Relaxed structures: Al0.1875Ga0.8125As0.25P0.75/GaP on GaP(110)

Each layer is strained to the substrate's lattice, and an alloy is one quasirandom cell.

Bulk Al0.1875Ga0.8125As0.25P0.75, strained in its (110) plane (3 Al, 4 As, 13 Ga and 12 P atoms), relaxed in r2SCAN+rVV10:
32
Lattice="7.6863 0 0 0 10.87 0 0 0 7.8152" pbc="T T T"
Al 7.64 0.005 0.928
Ga 3.883 0.037 0.976
As 1.924 4.081 0.972
P 5.758 4.078 0.972
Ga 3.89 5.474 0.973
Al 7.635 5.471 0.979
As 1.925 9.493 0.971
P 5.755 9.491 0.97
P 3.867 1.363 2.939
As 7.669 1.359 2.935
Ga 5.725 2.78 2.936
P 3.864 6.777 2.938
P 7.664 6.778 2.941
Ga 1.923 8.087 2.932
Ga 5.762 8.169 2.941
Ga 1.968 2.726 2.978
Ga 3.893 0.031 4.885
P 1.93 4.086 4.893
P 5.757 4.082 4.89
Ga 3.853 5.442 4.888
Ga 7.677 5.433 4.883
As 1.931 9.494 4.891
P 5.755 9.494 4.892
Ga 7.637 10.865 4.928
P 3.865 1.362 6.83
P 7.668 1.37 6.828
Ga 1.931 2.693 6.794
Al 5.761 2.747 6.834
P 3.866 6.771 6.83
P 7.663 6.776 6.829
Ga 1.932 8.075 6.837
Ga 5.754 8.159 6.829

A superlattice of the two layers (6 Al, 8 As, 58 Ga and 56 P atoms), relaxed in r2SCAN:
128
Lattice="7.6863 0 0 0 10.87 0 0 0 31.0029" pbc="T T T"
Al 7.638 0.006 0.941
Ga 3.886 0.042 1.001
As 1.924 4.089 0.991
P 5.757 4.087 0.974
Ga 3.887 5.487 0.978
Al 7.637 5.479 0.992
As 1.926 9.498 0.971
P 5.754 9.492 0.994
As 7.666 1.367 2.942
Ga 5.723 2.792 2.941
Ga 1.922 8.086 2.933
P 3.867 1.372 2.956
Ga 1.966 2.731 2.993
P 3.864 6.779 2.951
P 7.661 6.779 2.956
Ga 5.761 8.171 2.96
Ga 3.892 0.037 4.898
Ga 7.634 0.002 4.936
P 1.928 4.089 4.908
P 5.756 4.087 4.901
Ga 3.851 5.445 4.901
Ga 7.676 5.436 4.898
As 1.929 9.499 4.893
P 5.754 9.5 4.906
P 3.863 1.367 6.841
P 7.666 1.374 6.841
Ga 1.928 2.697 6.809
Al 5.76 2.75 6.844
P 3.864 6.778 6.841
P 7.662 6.781 6.84
Ga 1.93 8.082 6.846
Ga 5.753 8.164 6.84
Ga 3.882 0.041 8.798
Al 7.64 0.011 8.757
As 1.922 4.085 8.801
P 5.758 4.083 8.794
Ga 3.888 5.478 8.797
Al 7.634 5.475 8.803
As 1.924 9.497 8.801
P 5.755 9.497 8.793
P 3.867 1.367 10.758
As 7.666 1.362 10.766
Ga 1.966 2.728 10.807
Ga 5.724 2.787 10.759
P 3.865 6.783 10.761
P 7.662 6.783 10.761
Ga 1.922 8.09 10.765
Ga 5.762 8.176 10.762
Ga 3.89 0.037 12.703
P 1.93 4.09 12.719
P 5.757 4.088 12.716
Ga 7.681 5.439 12.702
Ga 3.848 5.452 12.712
As 1.932 9.495 12.73
P 5.755 9.494 12.717
Ga 7.64 10.869 12.762
P 3.85 1.368 14.644
Ga 1.925 2.72 14.639
P 7.68 6.776 14.648
Ga 5.761 8.144 14.648
P 7.681 1.369 14.666
Al 5.764 2.732 14.65
P 3.851 6.774 14.662
Ga 1.927 8.109 14.707
P 1.922 4.068 16.572
P 5.767 4.069 16.585
Ga 0 5.427 16.578
Ga 3.846 5.421 16.585
P 1.922 9.506 16.593
P 5.767 9.509 16.567
Ga 0.004 10.867 16.582
Ga 3.842 10.865 16.568
P 0.003 1.352 18.505
P 3.843 1.351 18.495
Ga 1.923 2.713 18.496
Ga 5.766 2.708 18.504
P 0.003 6.791 18.497
P 3.843 6.791 18.5
Ga 5.766 8.149 18.493
Ga 1.923 8.151 18.511
P 1.923 4.072 20.419
P 5.766 4.07 20.423
Ga 0.001 5.431 20.421
Ga 3.845 5.431 20.422
P 1.923 9.507 20.431
P 5.766 9.506 20.419
Ga 0.002 10.865 20.426
Ga 3.844 10.865 20.422
P 0 1.355 22.345
P 3.845 1.354 22.346
Ga 1.923 2.714 22.342
Ga 5.766 2.714 22.346
P 0 6.788 22.345
P 3.845 6.788 22.345
Ga 1.923 8.146 22.346
Ga 5.765 8.148 22.344
P 1.923 4.073 24.263
P 5.765 4.072 24.269
Ga 0 5.431 24.269
Ga 3.845 5.431 24.268
P 1.922 9.507 24.263
P 5.765 9.505 24.269
Ga 0.001 10.865 24.265
Ga 3.844 10.866 24.27
P 0.002 1.356 26.183
P 3.842 1.355 26.194
Ga 1.922 2.717 26.185
Ga 5.766 2.711 26.19
P 0.002 6.788 26.194
P 3.842 6.788 26.192
Ga 1.923 8.15 26.181
Ga 5.765 8.145 26.192
P 1.922 4.07 28.11
P 5.765 4.072 28.109
Ga 3.847 5.425 28.113
Ga 7.683 5.429 28.119
P 1.922 9.511 28.096
P 5.765 9.512 28.109
Ga 3.847 10.865 28.118
Ga 7.683 10.867 28.101
P 3.859 1.352 30.046
P 7.671 1.357 30.022
Ga 1.926 2.687 30.014
Ga 5.761 2.732 30.039
P 3.858 6.792 30.026
P 7.672 6.796 30.04
Ga 1.928 8.122 29.988
Ga 5.759 8.168 30.037
